Relaxed structures: P-6c2 BaTiSi3O9(0001) on P63/mmc GaSe(0001)

2 cells of BaTiSi3O9(0001) on 6 of GaSe(0001), with [1-210] along [1-100]; the film is strained by −1.8% and −1.8% in the plane and +1.6% along its normal. The learned potential PET-MAD placed the film on the substrate, for up to three pairs of terminations. DFT then relaxed up to 6 Å on each side of the interface, with the rest of the substrate held and the rest of the film rigid, and the same atoms of each slab alone.

The interface (8 Ba, 36 Ga, 72 O, 36 Se, 24 Si and 8 Ti atoms), relaxed in r2SCAN+rVV10:
184
Lattice="0 6.5082 0 -11.2725 0 0 0 0 56" pbc="T T F"
Se -7.516 2.173 6.758
Se -3.759 2.173 6.758
Se -0.001 2.173 6.758
Se -9.395 5.427 6.758
Se -5.637 5.427 6.758
Se -1.88 5.427 6.758
Ga -9.396 1.087 7.921
Ga -5.638 1.087 7.921
Ga -1.881 1.087 7.921
Ga -7.517 4.341 7.921
Ga -3.76 4.341 7.921
Ga -0.002 4.341 7.921
Ga -9.393 1.084 10.362
Ga -5.635 1.084 10.362
Ga -1.878 1.084 10.362
Ga -7.514 4.339 10.362
Ga -3.756 4.339 10.362
Ga 0.001 4.339 10.362
Se -7.515 2.169 11.523
Se -3.757 2.169 11.523
Se 0 2.169 11.523
Se -9.394 5.423 11.523
Se -5.636 5.423 11.523
Se -1.879 5.423 11.523
Se -9.394 1.085 14.783
Se -5.636 1.085 14.783
Se -1.879 1.085 14.783
Se -7.515 4.339 14.783
Se -3.757 4.339 14.783
Se 0 4.339 14.783
Ga -7.515 2.169 15.943
Ga -3.757 2.169 15.943
Ga 0 2.169 15.943
Ga -9.394 5.423 15.943
Ga -5.636 5.423 15.943
Ga -1.879 5.423 15.943
Ga -7.515 2.169 18.376
Ga -3.757 2.169 18.376
Ga 0 2.169 18.376
Ga -9.394 5.423 18.376
Ga -5.636 5.423 18.376
Ga -1.879 5.423 18.376
Se -9.394 1.085 19.535
Se -5.636 1.085 19.535
Se -1.879 1.085 19.535
Se -7.515 4.339 19.535
Se -3.757 4.339 19.535
Se 0 4.339 19.535
Se -7.515 2.169 22.795
Se -3.757 2.169 22.795
Se 0 2.169 22.795
Se -9.394 5.423 22.795
Se -5.636 5.423 22.795
Se -1.879 5.423 22.795
Ga -9.394 1.088 23.941
Ga -5.637 1.083 23.932
Ga -3.763 4.339 23.949
Ga 0 4.337 23.926
Ga -1.87 1.082 23.971
Ga -7.514 4.337 23.993
Ga -5.654 1.073 26.344
Ga -0.012 4.335 26.337
Ga -9.374 1.107 26.363
Ga -1.867 1.062 26.417
Ga -3.763 4.331 26.382
Ga -7.531 4.317 26.465
Se -3.764 2.149 27.502
Se -11.245 2.19 27.537
Se -9.443 5.45 27.519
Se -1.875 5.378 27.532
Se -7.5 2.129 27.567
Se -5.628 5.438 27.556
O -1.851 0.865 29.8
O -8.06 4.097 29.867
O -5.438 3.22 30.046
Ba -4.945 0.932 30.645
Ti -6.742 3.875 31.014
Ba -10.209 4.168 30.99
Ti -1.437 0.869 31.41
O -11.152 1.747 32.022
O -6.931 2.255 32.054
O -5.59 5.15 32.072
O -1.298 5.656 32.127
O -2.896 1.608 32.261
O -8.208 4.713 32.397
O -9.965 6.324 33.407
Si -10.467 1.368 33.473
Si -7.583 2.002 33.502
O -9.185 2.364 33.525
O -4.436 3.18 33.541
Si -4.925 4.75 33.473
Si -1.98 5.237 33.548
Si -2.979 2.488 33.622
O -1.815 3.62 33.598
O -3.548 5.643 33.581
Si -8.449 5.663 33.634
O -7.43 0.408 33.764
O -0.081 1.692 34.771
O -6.883 2.645 34.793
O -5.74 5.049 34.829
O -2.838 1.602 34.941
O -1.253 5.806 34.853
O -8.505 4.889 35.039
Ba -5.129 0.861 36.002
Ti -1.373 0.861 36.003
Ba -10.765 4.115 36.002
Ti -7.009 4.115 36.003
O -0.048 0.01 37.13
O -2.773 0.133 37.128
O -1.3 2.438 37.128
O -5.684 3.264 37.13
O -8.409 3.387 37.128
O -6.936 5.692 37.128
Si -10.537 0.36 38.487
O -7.416 1.311 38.488
O -10.008 1.903 38.486
Si -8.494 2.536 38.486
O -3.594 2.626 38.485
Si -1.993 2.94 38.486
Si -4.901 3.614 38.487
O -1.78 4.565 38.488
O -4.372 5.157 38.486
Si -2.858 5.79 38.486
O -9.23 5.88 38.485
Si -7.629 6.194 38.486
O -0.046 0.01 39.846
O -2.774 0.133 39.845
O -1.299 2.436 39.844
O -5.682 3.264 39.846
O -8.41 3.387 39.845
O -6.935 5.69 39.844
Ba -5.13 0.863 40.974
Ti -1.374 0.861 40.972
Ba -10.767 4.117 40.974
Ti -7.01 4.115 40.972
O -2.776 1.582 42.099
O -0.043 1.714 42.097
O -6.938 2.542 42.099
O -8.412 4.836 42.099
O -5.679 4.969 42.097
O -1.301 5.797 42.099
O -7.429 0.412 43.456
Si -10.535 1.361 43.455
Si -7.633 2.039 43.457
O -9.232 2.357 43.455
Si -2.864 2.437 43.456
O -4.376 3.068 43.455
O -1.793 3.666 43.456
Si -4.899 4.615 43.455
Si -1.997 5.293 43.457
O -3.596 5.611 43.455
Si -8.5 5.691 43.456
O -10.012 6.322 43.455
O -5.739 5.072 44.744
O -1.215 5.835 44.736
O -2.786 1.529 44.801
O -0.061 1.785 44.797
O -6.913 2.537 44.836
O -8.476 4.764 44.779
Ti -6.967 4.187 45.794
Ti -1.33 0.858 45.952
Ba -11.011 4.118 46.046
Ba -4.924 0.97 46.347
O -7.228 5.834 46.847
O -10.82 0.203 46.853
O -5.557 3.763 46.98
O -1.861 2.328 47.146
O -2.156 6.131 47.06
O -8.34 3.174 47.252
Si -8.507 2.008 48.249
Si -10.542 0.081 48.432
Si -5.027 4.3 48.431
Si -7.567 5.84 48.406
Si -2.576 2.601 48.639
O -4.045 5.586 48.576
O -7.345 1.008 48.718
O -9.17 5.646 48.727
Si -2.254 5.891 48.695
O -9.933 1.623 48.845
O -4.232 2.913 48.834
O -2.003 4.121 49.014
O -6.486 4.852 49.148
O -2.547 1.056 49.249
O -0.564 6.076 49.191

The strained slab of P-6c2 BaTiSi3O9(0001) alone (8 Ba, 72 O, 24 Si and 8 Ti atoms), relaxed in r2SCAN+rVV10:
112
Lattice="0 6.5082 0 -11.2725 0 0 0 0 33.6" pbc="T T F"
O -1.929 0.763 7.071
O -8.097 4.215 7.213
O -5.476 3.201 7.285
Ba -4.95 0.948 7.86
Ti -6.743 3.886 8.28
Ba -10.172 4.164 8.448
Ti -1.482 0.823 8.668
O -11.179 1.689 9.285
O -6.941 2.237 9.304
O -5.55 5.142 9.329
O -1.309 5.634 9.434
O -2.923 1.595 9.53
O -8.125 4.649 9.791
Si -10.479 1.322 10.729
O -9.94 6.287 10.656
Si -7.596 2.014 10.753
O -9.211 2.345 10.761
O -4.444 3.167 10.841
Si -4.93 4.739 10.75
Si -2.99 2.464 10.9
O -1.821 3.593 10.886
Si -1.987 5.211 10.853
O -3.551 5.622 10.905
Si -8.416 5.659 10.965
O -7.427 0.425 11.059
O -0.075 1.645 12.043
O -6.916 2.661 12.056
O -5.765 5.041 12.096
O -2.835 1.573 12.217
O -1.249 5.772 12.155
O -8.52 4.927 12.388
Ba -5.129 0.841 13.288
Ti -1.372 0.84 13.289
Ba -10.765 4.095 13.288
Ti -7.009 4.094 13.289
O -2.773 0.112 14.415
O -1.299 2.417 14.414
O -5.684 3.244 14.416
O -8.409 3.366 14.415
O -6.935 5.671 14.414
O -0.048 6.498 14.416
Si -10.536 0.339 15.774
O -7.415 1.29 15.774
O -10.007 1.882 15.772
Si -8.494 2.515 15.773
O -3.594 2.605 15.772
Si -1.992 2.919 15.773
Si -4.9 3.593 15.774
O -1.779 4.544 15.774
O -4.371 5.136 15.772
Si -2.858 5.769 15.773
O -9.23 5.859 15.772
Si -7.629 6.174 15.773
O -2.773 0.112 17.132
O -1.299 2.415 17.13
O -5.681 3.244 17.132
O -8.409 3.366 17.132
O -6.935 5.669 17.13
O -0.045 6.498 17.132
Ba -5.13 0.842 18.261
Ti -1.373 0.841 18.258
Ba -10.766 4.096 18.261
Ti -7.01 4.095 18.258
O -2.775 1.561 19.385
O -0.043 1.694 19.383
O -6.937 2.522 19.386
O -8.411 4.816 19.385
O -5.679 4.948 19.383
O -1.301 5.776 19.386
O -7.429 0.392 20.742
Si -10.535 1.34 20.741
Si -7.632 2.019 20.743
O -9.232 2.336 20.741
Si -2.864 2.416 20.742
O -4.375 3.047 20.741
O -1.793 3.646 20.742
Si -4.899 4.594 20.741
Si -1.996 5.273 20.743
O -3.595 5.591 20.741
Si -8.5 5.67 20.742
O -10.012 6.301 20.741
O -5.739 5.051 22.03
O -1.215 5.814 22.023
O -2.786 1.508 22.087
O -0.06 1.764 22.083
O -6.913 2.516 22.123
O -8.475 4.744 22.065
Ti -6.967 4.166 23.08
Ti -1.329 0.837 23.238
Ba -11.011 4.097 23.333
Ba -4.923 0.949 23.634
O -10.819 0.182 24.14
O -7.228 5.813 24.134
O -5.557 3.743 24.267
O -2.156 6.11 24.347
O -1.861 2.308 24.433
O -8.339 3.153 24.539
Si -8.507 1.987 25.535
Si -10.542 0.061 25.719
Si -5.026 4.28 25.718
Si -7.567 5.819 25.693
Si -2.575 2.58 25.925
O -4.044 5.565 25.862
O -7.344 0.987 26.005
O -9.17 5.626 26.014
Si -2.254 5.871 25.981
O -9.933 1.603 26.132
O -4.232 2.892 26.12
O -2.002 4.101 26.3
O -6.486 4.831 26.435
O -2.546 1.035 26.535
O -0.563 6.055 26.477

The interface (8 Ba, 36 Ga, 72 O, 36 Se, 24 Si and 8 Ti atoms), relaxed in r2SCAN+rVV10:
184
Lattice="0 6.5082 0 -11.2725 0 0 0 0 57.6" pbc="T T F"
Se -7.516 2.173 7.277
Se -3.759 2.173 7.277
Se -0.001 2.173 7.277
Se -9.395 5.427 7.277
Se -5.637 5.427 7.277
Se -1.88 5.427 7.277
Ga -9.396 1.087 8.44
Ga -5.638 1.087 8.44
Ga -1.881 1.087 8.44
Ga -7.517 4.341 8.44
Ga -3.76 4.341 8.44
Ga -0.002 4.341 8.44
Ga -9.393 1.084 10.881
Ga -5.635 1.084 10.881
Ga -1.878 1.084 10.881
Ga -7.514 4.339 10.881
Ga -3.756 4.339 10.881
Ga 0.001 4.339 10.881
Se -7.515 2.169 12.043
Se -3.757 2.169 12.043
Se 0 2.169 12.043
Se -9.394 5.423 12.043
Se -5.636 5.423 12.043
Se -1.879 5.423 12.043
Se -9.394 1.085 15.302
Se -5.636 1.085 15.302
Se -1.879 1.085 15.302
Se -7.515 4.339 15.302
Se -3.757 4.339 15.302
Se 0 4.339 15.302
Ga -7.515 2.169 16.462
Ga -3.757 2.169 16.462
Ga 0 2.169 16.462
Ga -9.394 5.423 16.462
Ga -5.636 5.423 16.462
Ga -1.879 5.423 16.462
Ga -7.515 2.169 18.895
Ga -3.757 2.169 18.895
Ga 0 2.169 18.895
Ga -9.394 5.423 18.895
Ga -5.636 5.423 18.895
Ga -1.879 5.423 18.895
Se -9.394 1.085 20.054
Se -5.636 1.085 20.054
Se -1.879 1.085 20.054
Se -7.515 4.339 20.054
Se -3.757 4.339 20.054
Se 0 4.339 20.054
Se -7.515 2.169 23.314
Se -3.757 2.169 23.314
Se 0 2.169 23.314
Se -9.394 5.423 23.314
Se -5.636 5.423 23.314
Se -1.879 5.423 23.314
Ga -9.393 1.08 24.478
Ga -5.635 1.079 24.473
Ga -1.88 1.085 24.461
Ga -11.27 4.337 24.482
Ga -7.513 4.343 24.476
Ga -3.762 4.345 24.469
Ga -9.395 1.053 26.914
Ga -5.628 1.09 26.91
Ga -1.877 1.071 26.88
Ga -11.261 4.327 26.922
Ga -7.524 4.341 26.914
Ga -3.757 4.344 26.9
Se -0.007 2.136 28.039
Se -7.511 2.165 28.046
Se -3.745 2.181 28.038
Se -1.881 5.423 28.046
Se -9.389 5.407 28.097
Se -5.638 5.422 28.097
O -0.063 3.622 30.831
O -9.375 2.104 30.886
O -4.024 0.845 30.966
O -10.811 0.153 31.07
O -7.471 4.144 31.23
O -4.882 3.509 31.316
O -1.755 5.442 31.328
O -6.722 1.649 31.398
Si -11.072 1.923 31.378
O -1.576 1.617 31.454
Si -0.099 5.148 31.477
Si -2.553 0.335 31.677
Si -5.11 1.853 31.682
Si -8.08 2.616 31.657
Si -6.017 4.561 31.738
O -5.829 5.699 32.772
O -10.993 2.167 33.01
O -10.644 4.879 32.952
O -3.058 6.341 33.144
O -4.766 1.876 33.242
O -8.39 2.743 33.229
Ba -2.498 3.552 33.75
Ba -8.528 0.135 34.023
Ti -10.143 3.383 34.133
Ti -4.517 0.224 34.289
O -4.46 5.079 35.246
O -6.027 0.798 35.296
O -3.298 1.11 35.349
O -10.04 1.852 35.334
O -0.331 4.072 35.28
O -8.881 4.32 35.286
Si -2.445 0.645 36.624
Si -10.815 1.323 36.626
O -1.142 1.641 36.624
Si -6.046 1.72 36.625
O -7.558 2.352 36.624
O -4.975 2.95 36.625
Si -8.081 3.899 36.624
Si -5.178 4.577 36.626
O -6.778 4.895 36.624
Si -0.41 4.974 36.625
O -1.922 5.606 36.624
O -10.611 6.204 36.625
O -5.956 0.869 37.984
O -3.223 0.995 37.985
O -10.121 1.824 37.984
O -0.32 4.123 37.984
O -8.859 4.249 37.985
O -4.484 5.078 37.984
Ba -8.311 0.145 39.109
Ti -4.555 0.145 39.11
Ti -10.191 3.399 39.11
Ba -2.675 3.399 39.109
O -4.481 1.721 40.235
O -8.866 2.548 40.238
O -0.319 2.671 40.236
O -10.118 4.976 40.235
O -3.23 5.802 40.238
O -5.955 5.925 40.236
O -10.598 0.595 41.595
O -1.917 1.187 41.593
Si -0.404 1.82 41.594
O -6.776 1.909 41.593
Si -5.175 2.224 41.594
Si -8.082 2.898 41.595
O -4.962 3.849 41.595
O -7.553 4.441 41.593
Si -6.04 5.074 41.594
O -1.14 5.163 41.593
Si -10.811 5.478 41.594
Si -2.446 6.152 41.595
O -4.481 1.72 42.951
O -8.864 2.548 42.953
O -0.319 2.67 42.953
O -10.117 4.974 42.951
O -3.228 5.802 42.953
O -5.956 5.925 42.953
Ba -8.312 0.147 44.082
Ti -4.556 0.145 44.079
Ti -10.192 3.399 44.079
Ba -2.676 3.401 44.082
O -6.071 0.982 44.98
O -10.065 1.832 45.222
O -0.38 4.129 45.156
O -3.313 1.094 45.279
O -8.896 4.204 45.325
O -4.464 5.229 45.314
O -4.973 2.997 46.31
Si -5.955 1.717 46.399
Si -10.812 1.267 46.517
O -1.103 1.673 46.466
Si -0.528 5.027 46.467
O -1.987 5.719 46.531
O -10.635 6.159 46.467
Si -2.48 0.783 46.623
Si -8.026 3.88 46.637
Si -5.151 4.586 46.616
O -6.767 4.912 46.598
O -7.484 2.338 46.708
O -5.665 0.713 47.579
O -0.453 4.174 47.844
O -10.14 1.678 47.943
O -3.092 1.179 48.053
O -8.72 4.238 48.088
O -4.508 4.808 48.071
Ti -10.295 3.379 48.699
Ba -7.714 0.228 48.895
Ti -4.303 6.453 49.096
Ba -2.519 3.526 49.474
O -3.059 5.744 50.113
O -5.66 0.302 50.158
O -10.719 3.319 50.301

The strained slab of P-6c2 BaTiSi3O9(0001) alone (8 Ba, 72 O, 24 Si and 8 Ti atoms), relaxed in r2SCAN+rVV10:
112
Lattice="0 6.5082 0 -11.2725 0 0 0 0 33.6" pbc="T T F"
O -9.376 2.089 7.127
O -0.081 3.58 7.061
O -4.023 0.878 7.167
O -10.817 0.136 7.306
O -7.48 4.145 7.481
O -1.771 5.441 7.479
O -6.716 1.661 7.604
Si -11.068 1.901 7.625
O -4.893 3.535 7.604
O -1.578 1.6 7.739
Si -0.12 5.124 7.677
Si -2.567 0.319 7.883
Si -5.11 1.86 7.911
Si -8.085 2.607 7.888
Si -6.053 4.537 8.067
O -5.885 5.703 9.067
O -10.684 4.851 9.169
O -10.969 2.139 9.257
O -3.099 6.285 9.33
O -4.768 1.853 9.471
O -8.373 2.737 9.466
Ba -2.477 3.525 9.964
Ba -8.546 0.138 10.264
Ti -10.143 3.382 10.364
Ti -4.516 0.206 10.522
O -6.019 0.787 11.534
O -0.327 4.065 11.514
O -8.878 4.314 11.519
O -4.453 5.067 11.482
O -3.277 1.088 11.565
O -10.034 1.853 11.575
Si -2.441 0.636 12.859
Si -10.811 1.315 12.86
O -1.138 1.632 12.858
Si -6.042 1.712 12.86
O -7.554 2.343 12.858
O -4.971 2.942 12.859
Si -8.077 3.89 12.859
Si -5.175 4.569 12.86
O -6.774 4.886 12.858
Si -0.406 4.966 12.86
O -1.918 5.597 12.858
O -10.607 6.196 12.859
O -5.952 0.86 14.218
O -3.219 0.987 14.219
O -10.117 1.815 14.219
O -0.316 4.114 14.218
O -8.856 4.241 14.219
O -4.481 5.07 14.219
Ba -8.307 0.136 15.344
Ti -4.551 0.136 15.345
Ti -10.187 3.39 15.345
Ba -2.671 3.39 15.344
O -4.478 1.713 16.469
O -8.862 2.54 16.472
O -0.315 2.662 16.47
O -10.114 4.967 16.469
O -3.226 5.794 16.472
O -5.951 5.916 16.47
O -10.594 0.586 17.83
O -1.913 1.178 17.828
Si -0.4 1.811 17.828
O -6.772 1.901 17.827
Si -5.171 2.215 17.828
Si -8.079 2.889 17.829
O -4.958 3.84 17.83
O -7.55 4.432 17.828
Si -6.036 5.065 17.828
O -1.136 5.155 17.827
Si -10.807 5.469 17.828
Si -2.443 6.143 17.829
O -4.477 1.711 19.186
O -8.86 2.54 19.188
O -0.316 2.662 19.187
O -10.114 4.965 19.186
O -3.224 5.794 19.188
O -5.952 5.916 19.187
Ba -8.309 0.138 20.316
Ti -4.552 0.136 20.313
Ti -10.188 3.39 20.313
Ba -2.672 3.392 20.316
O -6.067 0.973 21.215
O -0.377 4.12 21.39
O -3.31 1.085 21.513
O -10.061 1.824 21.456
O -4.46 5.22 21.548
O -8.892 4.196 21.559
O -4.969 2.988 22.544
Si -5.952 1.709 22.633
O -1.099 1.664 22.701
Si -0.525 5.018 22.701
O -10.631 6.15 22.701
Si -10.808 1.258 22.752
Si -5.147 4.577 22.85
O -6.763 4.904 22.832
O -1.983 5.71 22.765
Si -2.476 0.774 22.858
O -7.48 2.329 22.942
Si -8.023 3.871 22.871
O -5.661 0.704 23.813
O -0.449 4.165 24.078
O -10.137 1.669 24.177
O -3.088 1.17 24.287
O -8.716 4.229 24.323
O -4.505 4.799 24.305
Ti -10.291 3.37 24.934
Ba -7.71 0.219 25.129
Ti -4.299 6.445 25.331
Ba -2.516 3.517 25.708
O -3.055 5.735 26.347
O -5.657 0.294 26.392
O -10.715 3.31 26.535
